Relaxed structures: amorphous SiO2/HfO2 with an oxide layer of 75% W and 25% Th

Each slab has the added oxide between SiO2 below and HfO2 above. Learned potentials melted, quenched and relaxed it. DFT then relaxed only its middle, for up to 12 steps.

A slab (Hf24O118Si24Th2W6), relaxed in r2SCAN:
174
Lattice="10.5 0 0 0 10.5 0 0 0 31" pbc="T T F"
O 4.412 6.795 5.458
O 7.144 5.593 5.559
O 6.762 8.245 5.597
O 9.366 8.758 5.606
O 7.743 0.365 5.792
O 1.712 7.989 5.788
O 9.973 4.476 6.04
O 1.966 5.513 5.994
Si 6.051 6.814 5.973
Si 2.872 6.86 6.178
Si 7.913 9.271 6.186
O 7.751 3.126 6.337
Si 8.308 4.665 6.363
Si 0.274 8.526 6.426
O 5.55 1.588 6.468
Si 7.18 1.645 6.667
Si 0.908 4.649 6.9
O 0.64 10.018 6.917
O 3.124 0.401 7.018
O 1.903 3.441 7.423
Si 4.538 0.977 7.585
O 5.881 6.712 7.585
O 10.245 7.582 7.626
O 8.402 5.485 7.76
O 3.268 7.054 7.756
O 7.734 9.245 7.835
Si 1.796 0.036 7.888
O 4.245 4.676 7.96
O 7.498 1.3 8.245
O 0.429 5.288 8.332
Si 4.544 6.226 8.343
Si 3.195 3.532 8.435
Si 9.655 6.299 8.411
O 5.365 10.351 8.436
O 4.045 2.17 8.543
O 1.057 1.199 8.783
Si 6.973 10.341 8.794
O 2.264 9.379 8.934
O 8.811 7.075 9.664
O 2.627 3.937 9.9
O 4.594 6.26 9.929
O 7.435 9.664 10.183
Si 0.623 0.958 10.342
O 9.517 1.123 10.357
Si 2.712 9.658 10.524
Si 7.877 8.105 10.597
O 3.635 8.408 10.978
O 1.175 10.06 10.987
O 3.608 0.406 11.124
O 7.133 2.565 11.122
Si 4.795 7.28 11.143
O 6.391 7.584 11.087
O 1.275 2.094 11.257
Si 8.722 2.153 11.301
O 9.532 3.561 11.335
Si 2.259 3.363 11.354
O 8.794 8.302 11.907
O 3.608 2.874 12.093
O 1.394 4.423 12.242
O 9.776 5.934 12.434
Si 3.928 1.308 12.479
Si 10.283 4.409 12.496
O 4.408 6.566 12.556
O 8.38 1.362 12.723
Si 6.883 2.087 12.707
O 5.535 1.246 12.816
Si 9.797 7.481 12.852
O 0.83 8.109 12.92
O 3.128 0.902 13.798
O 7.099 3.239 13.841
O 9.815 3.721 13.886
W 3.987 6.17 14.335
O 9.495 7.826 14.411
O 0.497 0.074 14.468
Si 8.415 3.627 14.725
O 4.718 4.69 14.713
W 0.684 8.867 14.686
O 2.32 6.036 14.95
O 8.184 5.208 15.185
O 2.415 8.754 15.212
O 4.704 7.402 15.43
O 1.904 3.485 15.676
Th 2.307 1.434 15.839
O 8.626 2.762 16.056
O 4.653 1.936 16.311
O 0.024 8.756 16.438
O 10.338 5.974 16.654
Hf 1.73 5.024 16.898
W 8.568 5.857 16.868
O 6.432 5.162 16.959
Hf 3.595 8.349 16.971
O 0.312 1.052 17.192
O 7.91 7.497 17.299
O 5.009 9.79 17.375
O 2.121 9.699 17.487
O 3.621 4.741 17.752
O 6.838 0.967 17.88
O 2.342 7.01 17.882
Hf 7.008 9.354 17.891
W 5.001 1.514 17.995
W 0.319 9.79 18.008
O 4.962 7.151 18.069
O 8.936 10.123 18.1
O 3.118 1.344 18.209
Th 9.034 2.24 18.17
O 0.944 3.793 18.193
O 8.632 4.677 18.184
W 5.261 5.381 18.228
O 5.403 3.092 18.833
O 0.304 8.46 19.332
O 0.801 0.297 19.585
O 6.806 9.083 19.712
O 6.192 5.504 19.772
O 4.828 0.8 19.913
O 0.677 5.776 19.995
Hf 2.129 7.279 19.96
Hf 2.733 0.61 20.242
O 10.305 2.618 20.169
Hf 1.467 3.797 20.194
O 2.886 9.077 20.232
O 7.634 2.325 20.387
O 3.543 5.99 20.607
O 2.976 2.61 20.683
Hf 5.775 2.211 21.076
Hf 0.172 9.485 21.329
O 9.053 0.158 21.468
Hf 5.283 5.914 21.546
O 9.045 7.928 21.467
Hf 7.468 9.278 21.53
Hf 9.978 6.037 21.604
Hf 9.152 2.562 21.738
O 8.759 4.47 21.743
O 1.097 7.603 21.882
O 1.47 0.408 21.97
O 6.455 0.579 22.034
O 5.906 4.064 21.971
O 0.9 4.264 22.032
O 6.327 7.572 22.006
O 5.052 2.365 23.645
O 10.306 2.364 23.621
O 5.051 5.864 23.644
O 10.304 5.863 23.621
O 5.051 9.364 23.645
O 10.304 9.363 23.621
O 2.334 2.357 23.831
O 7.579 2.366 23.829
O 2.333 5.859 23.828
O 7.578 5.864 23.829
O 2.333 9.36 23.831
O 7.576 9.365 23.831
Hf 1.219 0.609 24.109
Hf 6.463 0.615 24.126
Hf 1.219 4.108 24.106
Hf 6.463 4.114 24.127
Hf 1.218 7.61 24.106
Hf 6.463 7.613 24.127
Hf 3.799 2.358 25.228
Hf 9.056 2.364 25.209
Hf 3.798 5.859 25.226
Hf 9.056 5.862 25.209
Hf 3.799 9.358 25.228
Hf 9.055 9.363 25.209
O 2.651 0.608 25.649
O 5.094 0.612 25.601
O 7.908 0.616 25.644
O 10.346 0.613 25.577
O 2.651 4.109 25.644
O 5.094 4.112 25.602
O 7.909 4.115 25.645
O 10.349 4.11 25.577
O 2.651 7.608 25.645
O 5.094 7.61 25.602
O 7.909 7.613 25.643
O 10.348 7.614 25.576

A slab (Hf24O118Si24Th2W6), relaxed in r2SCAN:
174
Lattice="10.5 0 0 0 10.5 0 0 0 31" pbc="T T F"
O 4.008 6.889 5.485
O 0.987 2.714 5.623
O 1.86 5.415 5.612
O 1.375 8.033 5.669
O 0.278 0.039 5.816
O 5.607 4.732 5.856
O 6.736 7.254 5.87
O 9.162 8.438 6.023
Si 2.464 6.873 6.082
O 5.872 1.86 6.206
Si 0.933 4.253 6.245
Si 5.41 6.345 6.18
Si 0.179 8.973 6.322
O 9.908 4.815 6.35
Si 1.073 1.298 6.475
O 6.916 9.828 6.469
O 2.594 0.757 6.696
Si 6.163 3.413 6.673
O 7.766 3.491 6.691
Si 7.649 8.38 6.661
Si 6.219 0.589 7.203
Si 8.824 4.387 7.491
O 2.664 7.051 7.702
O 1.383 4.031 7.774
O 5.21 6.527 7.778
O 4.829 0.07 7.899
O 0.377 8.959 7.921
O 0.527 1.597 8.005
Si 3.307 0.58 8.151
O 5.564 3.476 8.174
O 8.032 5.595 8.171
O 7.292 1.156 8.316
O 7.77 8.082 8.271
Si 3.836 6.4 8.629
O 9.531 3.603 8.731
O 3.392 2.081 8.774
Si 0.557 3.048 8.753
O 3.46 4.846 8.752
Si 4.21 3.451 9.037
O 2.446 10.055 9.113
Si 7.971 6.793 9.24
Si 1.038 9.259 9.378
Si 7.358 0.846 9.844
O 4.169 7.114 10.041
O 9.315 6.966 10.085
O 1.178 2.991 10.222
O 6.745 6.52 10.224
O 1.25 7.881 10.204
O 10.482 10.076 10.308
O 4.768 3.436 10.549
O 6.258 10.429 10.46
O 8.632 1.307 10.609
O 0.733 5.422 10.941
Si 0.173 6.918 10.969
Si 5.425 6.89 11.081
Si 9.484 0.103 11.46
Si 1.278 4.011 11.508
O 8.267 9.534 11.785
O 5.819 8.252 11.883
Si 4.401 4.129 11.993
O 2.785 4.228 12.004
O 5.035 5.649 12.031
Si 6.616 9.656 11.951
O 10.391 7.397 12.478
O 10.204 0.794 12.673
O 0.358 3.411 12.657
O 6.171 0.178 13.052
O 4.987 3.202 13.133
O 8.27 2.602 13.319
W 9.915 2.305 13.923
Si 9.886 7.353 14.022
O 8.345 6.72 14.071
Th 6.186 1.938 14.466
O 9.787 8.906 14.512
O 1.291 1.657 14.67
O 2.536 9.583 14.919
O 6.856 4.253 14.99
O 0.265 6.413 14.974
O 10.059 3.762 15.132
O 9.322 1.161 15.194
O 7.403 10.071 15.441
W 7.514 5.806 15.491
O 3.988 1.383 15.62
W 2.131 0.501 15.763
O 2.141 4.593 15.879
W 9.034 9.828 15.997
O 6.239 6.742 16.112
W 0.527 4.922 16.266
O 0.485 10.359 16.616
O 6.659 1.989 16.701
O 8.743 5.584 16.817
O 8.848 8.296 16.923
O 2.605 0.727 17.632
Hf 4.429 1.662 17.599
O 0.661 6.593 17.604
O 8.628 0.348 17.721
O 0.352 3.973 17.777
Si 7.202 1.075 17.915
O 4.912 3.472 18.05
O 5.809 0.17 18.099
O 3.519 6.966 18.052
Hf 9.126 6.953 18.499
W 2.023 6.956 18.847
Th 0.542 0.225 19.191
O 1.868 8.78 19.178
O 7.106 1.803 19.402
O 7.488 6.273 19.393
O 2.141 5.142 19.469
O 9.633 8.603 19.533
O 1.778 2.139 19.63
O 9.746 2.108 19.7
O 4.45 1.698 19.82
O 9.889 5.514 19.778
Hf 5.582 3.541 19.924
O 7.015 8.938 19.909
Hf 0.527 3.743 19.987
O 4.874 5.424 20.037
O 4.508 8.879 19.962
Hf 5.742 0.022 20.265
Hf 5.836 7.254 20.277
O 2.131 7.082 20.86
O 7.277 3.792 21.011
O 1.915 0.082 21.137
Hf 8.441 1.965 21.223
Hf 2.952 1.882 21.286
Hf 3.225 5.331 21.303
Hf 8.472 5.546 21.296
Hf 3.037 8.911 21.297
Hf 8.528 8.914 21.3
O 9.686 0.145 21.571
O 7.174 0.363 21.579
O 1.917 3.724 21.566
O 4.443 3.519 21.668
O 9.717 3.712 21.732
O 4.373 0.146 21.817
O 7.107 7.103 21.753
O 4.397 7.158 21.838
O 9.638 7.214 21.827
O 3.273 1.911 23.421
O 8.523 1.914 23.41
O 3.273 5.41 23.421
O 8.527 5.416 23.407
O 3.269 8.918 23.422
O 8.523 8.925 23.407
O 0.555 1.915 23.613
O 5.801 1.912 23.615
O 0.555 5.413 23.609
O 5.801 5.415 23.607
O 0.552 8.917 23.614
O 5.799 8.915 23.608
Hf 4.684 0.164 23.904
Hf 9.938 0.167 23.895
Hf 4.687 3.663 23.901
Hf 9.94 3.663 23.892
Hf 4.686 7.164 23.902
Hf 9.942 7.165 23.89
Hf 2.024 1.912 25.007
Hf 7.278 1.913 24.998
Hf 2.023 5.41 25.005
Hf 7.277 5.415 24.992
Hf 2.022 8.914 25.008
Hf 7.276 8.916 24.993
O 0.877 0.165 25.428
O 3.32 0.163 25.383
O 6.13 0.162 25.426
O 8.572 0.167 25.37
O 0.876 3.664 25.428
O 3.321 3.66 25.377
O 6.131 3.668 25.423
O 8.571 3.666 25.363
O 0.879 7.162 25.423
O 3.321 7.163 25.377
O 6.133 7.166 25.421
O 8.574 7.167 25.36

A slab (Hf24O118Si24Th2W6), relaxed in r2SCAN:
174
Lattice="10.5 0 0 0 10.5 0 0 0 31" pbc="T T F"
O 7.545 0.778 5.414
O 10.329 0.141 5.53
O 1.851 8.677 5.642
O 4.796 1.503 5.758
O 2.276 0.732 5.908
O 6.737 3.185 5.926
O 2.401 5.958 5.86
Si 8.825 0.057 6.143
O 4.416 7.71 6.143
O 8.548 8.969 6.138
Si 6.364 1.635 6.171
Si 1.202 10.078 6.236
O 6.147 5.694 6.338
Si 2.773 7.508 6.295
O 2.776 3.269 6.418
Si 3.366 1.736 6.525
Si 2.027 4.667 6.828
O 0.393 4.509 6.874
Si 6.69 4.343 7.039
O 9.346 6.672 7.079
Si 5.548 6.995 7.1
Si 8.456 7.984 7.404
O 8.212 4.478 7.581
O 6.854 7.806 7.612
O 8.913 0.657 7.675
Si 9.656 5.201 7.69
O 6.475 1.238 7.753
O 0.888 9.844 7.826
O 2.497 7.604 7.895
O 3.584 1.217 8.041
O 5.593 3.934 8.181
O 2.55 5.073 8.316
O 4.798 6.534 8.46
Si 7.773 1.135 8.737
O 9.142 8.653 8.708
Si 3.217 6.475 8.806
Si 4.58 2.59 8.909
Si 0.05 9.358 9.128
O 10.115 5.268 9.237
O 8.408 2.429 9.491
O 3.365 3.319 9.709
O 7.451 0.05 9.863
O 1.007 8.357 9.99
O 5.485 2.058 10.16
O 10.054 10.455 10.22
O 3.239 6.008 10.387
Si 9.766 5.472 10.815
Si 3.384 4.446 10.888
Si 8.615 10.374 10.985
Si 8.545 2.791 11.079
O 8.411 6.361 11.115
O 9.678 3.92 11.363
O 0.456 6.315 11.523
Si 1.052 7.841 11.526
Si 5.738 2.837 11.609
O 7.208 3.517 11.559
O 4.768 4.143 11.686
O 8.154 9.024 11.706
O 8.622 1.302 11.865
O 2.233 4.119 11.996
O 2.533 7.797 12.168
Si 8.02 7.484 12.253
O 0.258 8.878 12.485
O 5.783 1.822 12.847
O 6.522 7.283 12.843
O 9.075 7.35 13.471
Si 2.306 4.349 13.589
Si 2.761 7.445 13.736
O 2.716 5.841 13.98
O 4.223 7.94 14.142
O 3.526 3.44 14.25
Si 5.843 7.944 14.189
O 6.288 9.493 14.248
O 9.12 10.109 14.181
O 0.882 3.955 14.265
W 10.171 8.677 14.342
Th 7.148 0.923 14.383
O 8.798 2.632 14.596
O 1.508 8.041 14.577
W 9.895 3.778 15.414
O 6.306 7.149 15.521
O 5.232 1.775 15.696
O 8.761 5.125 15.791
O 9.518 7.804 15.763
W 4.358 3.302 15.907
O 0.487 9.942 15.896
O 5.483 4.653 16.069
O 0.607 5.615 16.723
O 2.783 3.586 16.76
O 7.512 10.354 16.806
O 10.329 3.005 16.863
O 3.756 6.506 17.15
Hf 5.897 6.407 17.279
Hf 9.331 6.462 17.275
O 2.602 9.527 17.609
W 0.769 9.792 17.64
Hf 2.19 5.301 17.744
O 7.262 2.159 17.814
O 7.776 7.85 17.806
O 5.439 8.57 17.796
O 4.798 3.031 18.003
O 10.38 8.321 17.969
O 10.401 0.785 18.245
O 7.521 5.497 18.197
W 7.065 9.453 18.201
Hf 3.548 8.053 18.555
W 6.04 2.262 18.986
O 1.95 6.891 19.008
O 5.864 0.325 19.186
O 9.823 5.895 19.231
O 4.961 6.305 19.354
O 1.876 4.351 19.565
O 8.259 9.74 19.651
O 1.188 9.801 19.805
O 6.806 3.638 19.963
Hf 8.076 5.416 20.191
Hf 10.29 0.897 20.263
O 4.118 1.89 20.323
O 4.355 8.747 20.298
O 8.849 2.146 20.67
Hf 0.748 5.995 20.697
O 7.383 7.155 20.782
Hf 2.699 3.135 20.898
O 1.182 1.974 21.027
Hf 4.849 0.078 21.173
O 10.237 7.674 21.276
Th 4.735 6.666 21.441
O 2.374 7.204 21.487
Hf 8.351 8.75 21.484
O 9.75 4.957 21.631
Hf 1.417 8.94 21.552
O 6.196 1.562 21.674
Hf 7.501 2.88 21.825
O 10.005 10.116 21.936
O 3.221 4.778 21.958
O 6.701 4.871 22.013
O 6.548 9.6 21.974
O 3.039 10.173 22.055
O 1.291 3.439 23.665
O 4.792 3.439 23.662
O 8.295 3.441 23.66
O 1.284 8.691 23.657
O 4.793 8.689 23.657
O 8.303 8.691 23.657
O 8.294 0.717 23.849
O 8.292 5.967 23.849
O 1.291 0.718 23.852
O 4.793 0.714 23.853
O 1.29 5.965 23.854
O 4.791 5.964 23.854
Hf 3.039 4.85 24.147
Hf 10.04 4.848 24.145
Hf 6.542 4.851 24.144
Hf 3.039 10.103 24.141
Hf 6.545 10.102 24.139
Hf 10.042 10.098 24.143
Hf 1.291 2.184 25.247
Hf 4.793 2.186 25.244
Hf 8.294 2.184 25.243
Hf 1.289 7.437 25.242
Hf 4.792 7.436 25.241
Hf 8.294 7.436 25.24
O 3.042 3.479 25.62
O 6.544 3.478 25.615
O 10.038 3.476 25.619
O 3.038 8.73 25.609
O 6.544 8.729 25.609
O 10.043 8.728 25.62
O 3.042 1.038 25.668
O 6.543 1.037 25.667
O 10.042 1.033 25.67
O 3.04 6.29 25.669
O 6.542 6.289 25.668
O 10.039 6.285 25.67

A slab (Hf24O118Si24Th2W6), relaxed in r2SCAN:
174
Lattice="10.5 0 0 0 10.5 0 0 0 30" pbc="T T F"
O 3.939 5.173 5.036
O 6.318 6.711 5.013
O 8.316 8.392 5.191
O 9.181 1.003 5.333
O 1.421 1.264 5.267
O 1.202 4.577 5.331
O 3.978 0.631 5.467
O 8.992 4.563 5.529
O 10.44 6.802 5.539
O 5.67 9.144 5.499
O 0.269 9.429 5.467
O 6.534 1.057 5.691
Si 5.37 5.598 5.704
Si 6.825 8.054 5.774
Si 0.126 0.5 5.85
O 6.305 4.277 5.861
Si 2.709 4.539 5.923
Si 9.786 8.22 5.897
Si 10.389 5.257 6.012
Si 5.329 0.082 6.142
Si 2.78 1.459 6.136
O 3.137 3.019 6.221
Si 7.97 1.132 6.414
Si 7.769 4.099 6.519
O 8.038 2.604 7.049
O 4.993 6.322 7.105
O 2.613 5.385 7.308
O 7.034 8.044 7.403
O 0.086 0.824 7.462
O 9.595 8.329 7.513
O 8.042 10.459 7.526
O 2.591 0.856 7.637
O 10.423 5.112 7.646
O 5.168 0.045 7.765
O 7.86 4.992 7.869
Si 3.793 6.082 8.148
Si 8.206 8.943 8.092
Si 1.27 0.757 8.564
Si 9.235 4.966 8.738
O 3.329 7.458 8.851
O 4.382 5.115 9.29
Si 5.104 0.27 9.357
O 1.108 9.865 9.352
O 9.375 3.611 9.629
O 1.324 1.929 9.679
O 8.134 8.887 9.68
O 9.108 6.181 9.8
O 6.596 0.624 9.882
O 4.274 1.598 9.854
O 4.527 9.417 10.113
Si 3.626 8.067 10.324
O 6.651 5.684 10.612
Si 5.087 5.378 10.719
Si 1.069 9.501 10.935
Si 8.152 6.012 11.12
O 2.26 8.425 11.098
Si 9.238 3.317 11.229
O 4.337 6.83 11.222
Si 1.433 1.909 11.309
Si 4.415 2.377 11.295
Si 8.521 8.876 11.252
Si 7.022 0.983 11.405
O 4.877 3.924 11.408
O 10.128 8.976 11.389
O 8.116 2.168 11.462
O 1.335 0.358 11.782
O 0.182 2.815 11.813
O 2.895 2.358 11.893
O 8.76 4.721 11.914
O 8.135 7.433 11.889
O 7.718 10.113 11.961
O 5.589 1.498 12.099
O 3.035 5.574 13.371
O 5.852 6.025 13.414
O 3.333 8.345 13.567
W 4.18 6.771 13.781
O 5.642 8.984 14.298
O 7.833 4.101 14.494
Th 3.68 10.328 14.783
O 1.555 0.112 14.954
O 8.449 9.886 15.107
O 10.124 6.985 15.226
O 9.758 2.037 15.273
Hf 6.578 5.559 15.35
O 5.872 0.665 15.501
O 7.328 7.418 15.481
O 4.535 6.536 15.577
W 6.874 9.171 15.587
W 8.899 3.509 15.832
O 10.305 4.5 16.141
O 5.247 4.187 16.175
O 2.05 5.702 16.303
Th 10.418 10.48 16.264
O 3.682 9.148 16.547
O 3.626 1.725 16.633
Hf 5.605 2.247 16.632
W 0.514 6.651 16.641
O 7.872 5.063 16.848
O 7.784 2.362 16.928
O 1.093 8.39 16.968
Hf 3.801 5.443 17.332
O 6.535 9.085 17.377
O 9.124 8.91 17.646
O 10.018 6.284 18.126
O 1.647 0.3 18.218
O 5.22 6.401 18.248
Hf 2.784 9.021 18.257
O 9.719 0.838 18.409
O 5.364 1.947 18.547
O 2.627 6.899 18.515
Hf 3.183 1.796 18.621
O 3.726 3.859 18.586
O 9.748 3.605 18.684
O 7.255 0.299 18.918
O 7.025 3.786 18.853
Hf 8.214 5.389 18.893
W 7.956 9.043 18.943
Hf 8.12 2.097 19.075
O 7.573 7.269 19.129
O 3.983 10.453 19.052
Hf 0.326 0.225 19.926
O 1.38 2.231 19.916
O 1.256 8.847 19.936
Hf 5.4 3.721 20.117
Hf 5.521 7.053 20.124
Hf 5.594 0.448 20.18
W 0.203 3.688 20.243
O 1.365 5.014 20.18
O 6.3 8.998 20.231
Hf 2.109 7.023 20.399
O 9.118 9.35 20.361
O 6.596 5.413 20.511
O 3.74 8.276 20.469
O 4.07 1.997 20.644
O 9.297 5.019 20.641
O 9.485 1.979 20.669
O 6.738 2.08 20.652
O 3.958 5.588 20.696
O 0.041 0.133 22.267
O 5.291 0.134 22.269
O 0.041 3.643 22.264
O 5.292 3.639 22.268
O 0.043 7.14 22.265
O 5.292 7.14 22.268
O 2.764 0.143 22.462
O 8.013 0.144 22.462
O 2.764 3.643 22.463
O 8.013 3.643 22.46
O 2.764 7.142 22.461
O 8.015 7.141 22.462
Hf 9.13 5.393 22.749
Hf 9.13 8.893 22.749
Hf 3.878 1.893 22.755
Hf 9.127 1.895 22.751
Hf 3.879 5.394 22.752
Hf 3.88 8.893 22.751
Hf 1.294 0.14 23.851
Hf 6.544 0.14 23.853
Hf 1.293 3.642 23.85
Hf 6.544 3.642 23.853
Hf 1.293 7.141 23.851
Hf 6.545 7.141 23.852
O 0.001 1.894 24.22
O 5.251 1.892 24.226
O 0 5.394 24.223
O 5.251 5.396 24.224
O 0 8.893 24.223
O 5.251 8.893 24.224
O 2.441 1.892 24.278
O 7.692 1.894 24.278
O 2.441 5.392 24.276
O 7.693 5.391 24.277
O 2.441 8.892 24.275
O 7.692 8.892 24.275

A slab (Hf24O118Si24Th2W6), relaxed in r2SCAN:
174
Lattice="10.5 0 0 0 10.5 0 0 0 31" pbc="T T F"
O 1.486 5.811 5.47
O 2.027 2.975 5.726
O 1.448 0.438 5.763
O 0.643 8.482 5.826
O 9.312 0.175 6.144
O 3.98 1.221 6.141
O 10.128 4.132 6.223
Si 1.259 4.335 6.183
O 6.756 0.891 6.307
Si 1.515 7.2 6.379
O 5.111 9.277 6.387
Si 0.287 9.986 6.386
Si 2.407 1.551 6.459
O 3.102 7.544 6.593
Si 5.26 0.381 6.712
Si 8.188 0.898 7.119
Si 4.492 8.036 7.271
O 8.543 2.497 7.445
O 7.865 5.227 7.399
Si 9.067 4.085 7.478
O 5.612 6.841 7.466
O 1.867 4.511 7.686
O 0.76 6.857 7.785
O 0.387 9.993 8.009
O 2.063 1.444 8.09
O 5.217 0.581 8.312
Si 6.961 6.324 8.265
O 8.077 10.421 8.464
Si 0.943 5.465 8.606
O 10.018 4.666 8.729
O 7.754 7.709 8.698
O 4.125 8.691 8.727
Si 0.948 0.635 9.01
O 6.381 5.421 9.448
Si 7.718 9.152 9.426
Si 4.861 9.972 9.421
O 10.3 1.572 9.729
O 1.706 5.619 9.994
O 6.239 9.361 10.014
O 1.562 10.255 10.265
O 5.182 3.215 10.423
O 4.372 0.488 10.615
Si 5.589 4.774 10.684
O 2.726 7.902 10.715
O 8.716 8.945 10.669
O 8.837 3.645 10.792
O 4.233 5.638 10.932
Si 2.766 6.313 10.993
Si 9.788 2.354 11.1
O 9.035 6.262 11.248
Si 4.798 1.903 11.339
Si 1.714 9.016 11.318
O 0.7 2.926 11.723
Si 9.283 7.826 11.702
Si 8.356 4.861 11.761
O 0.344 8.252 11.753
O 6.724 4.908 11.858
O 8.841 1.49 12.128
O 3.409 2.327 12.07
O 6.092 1.763 12.32
O 2.118 6.115 12.442
Si 1.957 2.598 12.709
O 2.435 9.524 12.684
O 5.419 8.096 12.921
O 7.255 10.092 12.941
Si 7.469 1.202 13.027
O 8.516 7.867 13.135
O 8.861 4.444 13.254
O 1.454 1.301 13.515
O 2.182 3.842 13.731
Si 1.869 5.413 13.829
W 6.819 8.517 13.786
O 0.373 5.651 14.396
W 2.188 10.262 14.382
O 7.59 1.553 14.594
Si 9.662 4.616 14.626
O 6.781 6.716 14.774
O 2.875 6.143 14.867
O 0.974 9.272 15.049
O 10.347 3.234 15.195
O 3.728 10.012 15.165
O 6.436 9.233 15.393
O 8.659 5.043 15.806
O 1.856 1.256 15.959
O 5.971 4.256 16.171
W 6.97 5.695 16.224
Hf 7.362 1.036 16.611
W 0.448 2.136 16.556
O 3.385 4.27 16.686
W 3.271 6.043 16.657
O 2.933 8.034 16.705
O 5.311 0.999 16.802
O 9.564 1.077 16.828
O 4.999 6.601 16.921
O 10.281 7.878 16.981
Th 4.953 9.195 17.405
O 7.43 6.465 17.741
O 7.242 2.598 17.775
W 1.267 8.167 17.754
O 7.152 9.976 17.843
Th 4.872 2.894 17.943
O 1.906 6.192 17.852
O 1.603 9.944 17.858
O 0.959 3.053 17.976
O 3.583 8.785 19.338
O 3.403 4.182 19.447
O 5.942 4.424 19.368
O 6.01 8.206 19.409
O 3.375 1.309 19.549
O 5.974 1.278 19.625
O 0.909 8.189 19.561
O 8.502 4.709 19.731
O 0.838 1.156 19.81
O 8.535 1.168 19.751
O 8.547 8.185 19.793
Hf 7.331 6.492 19.852
Hf 2.005 2.834 19.997
Hf 7.341 2.92 20.005
Hf 7.308 9.922 19.954
Hf 1.986 10.017 20.008
Hf 4.546 4.717 21.112
O 5.799 6.378 21.128
Hf 4.571 8.128 21.072
Hf 9.867 1.143 21.232
Hf 4.688 1.185 21.232
O 0.463 3.184 21.178
O 0.446 6.329 21.212
Hf 9.975 8.069 21.233
Hf 9.783 4.8 21.3
O 5.775 9.89 21.333
O 5.76 2.985 21.433
O 0.517 9.835 21.437
O 3.392 6.459 21.608
O 3.246 9.985 21.637
O 3.184 2.876 21.677
O 8.497 2.895 21.693
O 8.42 6.468 21.679
O 8.507 9.988 21.672
O 4.394 1.188 23.33
O 9.641 1.197 23.318
O 4.398 4.69 23.327
O 9.643 4.695 23.321
O 4.398 8.183 23.333
O 9.645 8.192 23.322
O 1.867 1.183 23.514
O 7.113 1.198 23.521
O 1.867 4.683 23.515
O 7.116 4.7 23.526
O 1.871 8.182 23.521
O 7.116 8.195 23.525
Hf 2.984 2.935 23.807
Hf 8.229 2.947 23.806
Hf 2.986 6.431 23.811
Hf 8.231 6.446 23.811
Hf 2.984 9.934 23.812
Hf 8.229 9.947 23.805
Hf 0.394 1.185 24.902
Hf 5.645 1.193 24.915
Hf 0.395 4.683 24.905
Hf 5.645 4.693 24.917
Hf 0.396 8.184 24.906
Hf 5.647 8.19 24.919
O 1.543 2.932 25.328
O 4.351 2.942 25.284
O 6.794 2.944 25.337
O 9.601 2.943 25.278
O 1.54 6.43 25.329
O 4.348 6.435 25.292
O 6.793 6.447 25.343
O 9.599 6.441 25.284
O 1.539 9.933 25.329
O 4.348 9.94 25.291
O 6.791 9.944 25.334
O 9.598 9.947 25.276
